Relaxed structures from a DFT study of gaseous Rh(O)H; name: hydridooxorhodium

They can include metastable forms and fragments. An ion may have rearranged or come apart. Learned potentials proposed many of the starting structures.

The neutral form of Rh(O)H (1 H, 1 O and 1 Rh atoms, triplet), relaxed in ωB97X-D3(BJ):
3
pbc="F F F"
Rh -0.02 0.479 -0.456
O -0.581 0.466 1.117
H 0.601 -0.945 -0.661

The cation of Rh(O)H (1 H, 1 O and 1 Rh atoms, charge +1, quartet), relaxed in ωB97X-D3(BJ):
3
pbc="F F F"
Rh 0.368 0.35 -0.581
O -0.879 -0.781 -0.351
H 0.51 0.431 0.932

The anion of Rh(O)H (1 H, 1 O and 1 Rh atoms, charge -1, doublet), relaxed in ωB97X-D3(BJ):
3
pbc="F F F"
Rh -0.008 0.461 -0.367
O -0.584 0.469 1.244
H 0.591 -0.93 -0.877
